Relaxed structures: In0.0625Ga0.9375As0.25Sb0.75/AlAs on In0.375Al0.625As(001)

Each layer is strained to the substrate's lattice, and an alloy is one quasirandom cell.

Bulk In0.0625Ga0.9375As0.25Sb0.75, strained in its (001) plane (4 As, 15 Ga, 1 In and 12 Sb atoms), relaxed in r2SCAN+rVV10:
32
Lattice="8.235 0 0 0 8.235 0 0 0 12.3976" pbc="T T T"
Ga 0.117 4.13 0.845
Ga 4.009 4.117 0.835
In 0.095 8.222 0.883
Ga 4.024 8.233 0.863
As 2.078 4.136 2.346
Sb 6.169 4.14 2.347
As 2.166 8.219 2.438
Sb 6.077 8.215 2.432
Ga 2.088 2.079 3.739
Ga 2.149 6.161 3.828
Ga 6.172 2.068 3.924
Ga 6.064 6.172 4.012
Sb 0.062 2.037 5.4
Sb 4.073 2.061 5.419
Sb 0.038 6.193 5.408
As 4.056 6.188 5.414
Ga 4.095 4.22 6.855
Ga 4.021 8.148 6.944
Ga 0.009 4.114 6.951
Ga 0.109 8.231 7.038
Sb 2.09 4.13 8.474
Sb 6.134 4.133 8.475
As 2.088 8.214 8.486
Sb 6.159 8.217 8.502
Ga 2.097 1.971 9.94
Ga 2.079 6.256 9.964
Ga 6.133 2.07 10.077
Ga 6.152 6.162 10.101
Sb 0.047 2.12 11.555
Sb 0.049 6.112 11.561
Sb 4.061 2.039 11.654
Sb 4.062 6.193 11.652

A superlattice of the two layers (24 Al, 31 As, 22 Ga, 2 In and 17 Sb atoms), relaxed in r2SCAN:
96
Lattice="8.235 0 0 0 8.235 0 0 0 35.1359" pbc="T T T"
Ga 4.047 4.12 0.834
In 0.092 8.209 0.836
Ga 4.033 8.234 0.812
Ga 0.087 4.145 0.859
As 2.084 4.141 2.318
Sb 6.169 4.142 2.383
As 2.171 8.216 2.391
Sb 6.078 8.211 2.406
Ga 2.091 2.076 3.706
Ga 2.15 6.166 3.802
Ga 6.174 2.051 3.92
Ga 6.06 6.185 4.013
Sb 0.071 2.033 5.385
Sb 4.068 2.059 5.404
Sb 0.043 6.197 5.396
As 4.048 6.196 5.408
Ga 4.089 4.221 6.844
Ga 0.009 4.113 6.937
Ga 4.018 8.155 6.939
Ga 0.112 8.232 7.03
Sb 2.087 4.126 8.47
Sb 6.133 4.133 8.465
As 2.086 8.215 8.481
Sb 6.161 8.218 8.496
Ga 2.092 1.966 9.943
Ga 2.079 6.258 9.958
Ga 6.131 2.07 10.073
Ga 6.153 6.161 10.098
Sb 0.044 2.113 11.561
Sb 0.052 6.121 11.561
Sb 4.06 6.197 11.649
Sb 4.058 2.033 11.653
Ga 0.128 4.132 13.235
Ga 4.002 4.117 13.222
In 0.086 8.22 13.305
Ga 4.03 8.231 13.274
As 2.083 4.135 14.75
Sb 6.167 4.141 14.708
As 2.171 8.217 14.851
Sb 6.071 8.212 14.866
Ga 2.097 2.08 16.155
Ga 2.16 6.157 16.247
Ga 6.168 2.103 16.314
Ga 6.057 6.131 16.409
Sb 0.053 2.066 17.795
Sb 4.086 2.088 17.836
As 4.069 6.148 17.846
Sb 0.031 6.166 17.797
Al 4.098 8.138 19.312
Al 0.025 4.121 19.42
Al 4.091 4.215 19.364
Al 0.021 8.229 19.402
As 6.161 4.136 20.744
As 6.155 8.216 20.725
As 2.074 4.137 20.795
As 2.082 8.216 20.766
Al 2.08 2.053 22.134
Al 6.154 2.055 22.106
Al 6.176 6.18 22.141
Al 2.059 6.182 22.171
As 4.124 2.057 23.522
As 8.228 2.056 23.481
As 4.124 6.178 23.53
As 8.228 6.18 23.525
Al 4.12 0.002 24.902
Al 8.232 0.009 24.885
Al 4.12 4.116 24.902
Al 8.232 4.109 24.884
As 2.052 0.003 26.268
As 6.182 0.004 26.268
As 2.054 4.115 26.273
As 6.181 4.114 26.273
Al 6.18 2.055 27.648
Al 6.181 6.181 27.644
Al 2.054 2.055 27.654
Al 2.053 6.18 27.651
As 4.123 2.047 29.017
As 8.229 2.055 29.035
As 4.122 6.188 29.019
As 8.229 6.181 29.035
Al 4.125 0.003 30.42
Al 8.226 0.001 30.424
Al 4.126 4.115 30.372
Al 8.225 4.117 30.408
As 2.077 4.113 31.736
As 2.058 0.005 31.788
As 6.176 0.005 31.829
As 6.155 4.114 31.783
Al 2.064 2.084 33.143
Al 2.076 6.153 33.123
Al 6.164 2.081 33.201
Al 6.157 6.155 33.184
As 0.026 2.161 34.523
As 0.029 6.073 34.472
As 4.083 2.066 34.566
As 4.085 6.17 34.559
